Computed properties of Li2IrBr4Cl2 (P-1)

Li2IrBr4Cl2 was derived from Li2IrCl6 (R-3; itself a constructed crystal) by replacing 66.7% of the Cl by Br in an ordered pattern.

r2SCAN+D3(BJ): meta-GGA DFT (VASP), gave the structure
optPBE-vdW: plane-wave DFT (VASP), relaxed for itself

Computing times, on virtual CPUs of a shared Intel Xeon server
Method | k-points | One run
r2SCAN+D3(BJ) (VASP) | 7×7×7 | not given
r2SCAN+D3(BJ) (GPAW) | 7×7×7 | 12 min on 8 CPUs
optPBE-vdW (VASP) | 7×7×7 | not given
One run is the wall time to compute the 9-atom cell from scratch, at fixed geometry with those k-points, plus any analysis of its bands, orbitals and charges, which differs between methods.

The formation energy's elemental references include the Br2 molecule. optPBE-vdW is a nonlocal van der Waals functional whose exchange was fitted to molecular dimers. The density of states is a broadened average over interpolated bands, and can be 20% or more from the value at the Fermi level itself.

Property | Method and value
Formation energy (eV/atom) | r2SCAN+D3(BJ) gives −1.199
Volume per atom (Å³) | r2SCAN+D3(BJ) gives 22.77, optPBE-vdW gives 24.14
Density of states within 0.4 eV of E_F (states/eV per atom) | r2SCAN+D3(BJ) gives 0.64, optPBE-vdW gives 0.69

It has no band gap in r2SCAN+D3(BJ), and the states at the Fermi level are mainly Ir d and Br p.

data_Li2IrBr4Cl2
_symmetry_space_group_name_H-M 'P-1'
_symmetry_Int_Tables_number 2
_cell_length_a 6.357
_cell_length_b 6.367
_cell_length_c 6.852
_cell_angle_alpha 62.48
_cell_angle_beta 89.48
_cell_angle_gamma 60.38
loop_
_atom_site_label
_atom_site_fract_x
_atom_site_fract_y
_atom_site_fract_z
Li1 0.6553 0.6503 0.0055
Br1 0.0862 0.1487 0.2484
Br2 0.2368 0.1646 0.7515
Cl1 0.3751 0.545 0.2244
Ir1 0 0 0